Relaxed point defects in Ta2AlC (P63/mmc)

Each is one defect in a periodic cell, named by the atoms that it adds and removes. Nearby atoms may have rearranged, and its site needn't be the most stable one. Unless it was free, the lattice is the bulk crystal's, which may come from another functional.

One Al vacancy (Al23C24Ta48), relaxed in LDA:
95
Lattice="-9.1464 -5.2807 0 9.1464 -5.2807 0 0 0 13.7483" pbc="T T T"
C -6.112 -5.273 0.017
C -3.048 -5.279 0.007
C 0 -5.297 0.017
C 3.048 -5.279 0.007
C 6.112 -5.273 0.017
C -4.572 -2.642 0.007
C -1.526 -2.641 0.007
C 1.526 -2.641 0.007
C 4.572 -2.642 0.007
Ta -1.52 -9.679 1.226
Ta 1.52 -9.679 1.226
Ta -3.045 -7.043 1.237
Ta 0 -7.046 1.226
Ta 3.045 -7.043 1.237
Ta -4.568 -4.401 1.243
Ta -1.526 -4.395 1.243
Ta 1.526 -4.395 1.243
Ta 4.568 -4.401 1.243
Ta -3.052 -1.764 1.243
Ta 0 -1.755 1.237
Ta 3.052 -1.764 1.243
Al -2.962 -8.814 3.437
Al 2.962 -8.814 3.437
Al -4.56 -6.169 3.437
Al -1.47 -6.229 3.437
Al 1.47 -6.229 3.437
Al 4.56 -6.169 3.437
Al -7.654 -6.079 3.437
Al 7.654 -6.079 3.437
Al -3.049 -3.52 3.437
Al 0 -3.505 3.437
Al 3.049 -3.52 3.437
Ta -1.52 -9.679 5.648
Ta 1.52 -9.679 5.648
Ta -3.045 -7.043 5.637
Ta 0 -7.046 5.648
Ta 3.045 -7.043 5.637
Ta -4.568 -4.401 5.631
Ta -1.526 -4.395 5.631
Ta 1.526 -4.395 5.631
Ta 4.568 -4.401 5.631
Ta -3.052 -1.764 5.631
Ta 0 -1.755 5.637
Ta 3.052 -1.764 5.631
C -1.528 -7.919 6.877
C 1.528 -7.919 6.877
C -6.112 -5.273 6.857
C -3.048 -5.279 6.867
C 0 -5.297 6.857
C 3.048 -5.279 6.867
C 6.112 -5.273 6.857
C -4.572 -2.642 6.867
C -1.526 -2.641 6.867
C 1.526 -2.641 6.867
C 4.572 -2.642 6.867
C 0 -0.004 6.877
Ta 0 -8.801 8.106
Ta -4.579 -6.158 8.099
Ta -1.528 -6.16 8.108
Ta 1.528 -6.16 8.108
Ta 4.579 -6.158 8.099
Ta -6.095 -3.518 8.108
Ta -3.049 -3.52 8.106
Ta 0 -3.527 8.099
Ta 3.049 -3.52 8.106
Ta 6.095 -3.518 8.108
Ta -1.524 -0.883 8.108
Ta 1.524 -0.883 8.108
Al -6.091 -7.042 10.311
Al -3.058 -7.035 10.311
Al 0 -7.042 10.311
Al 3.058 -7.035 10.311
Al 6.091 -7.042 10.311
Al -7.623 -4.4 10.311
Al -4.569 -4.406 10.311
Al -1.522 -4.395 10.311
Al 1.522 -4.395 10.311
Al 4.569 -4.406 10.311
Al 7.623 -4.4 10.311
Al 0 -1.771 10.311
Ta 0 -8.801 12.516
Ta -4.579 -6.158 12.523
Ta -1.528 -6.16 12.514
Ta 1.528 -6.16 12.514
Ta 4.579 -6.158 12.523
Ta -6.095 -3.518 12.514
Ta -3.049 -3.52 12.517
Ta 0 -3.527 12.523
Ta 3.049 -3.52 12.517
Ta 6.095 -3.518 12.514
Ta -1.524 -0.883 12.514
Ta 1.524 -0.883 12.514
C -1.528 -7.919 13.745
C 1.528 -7.919 13.745
C 0 -0.004 13.745
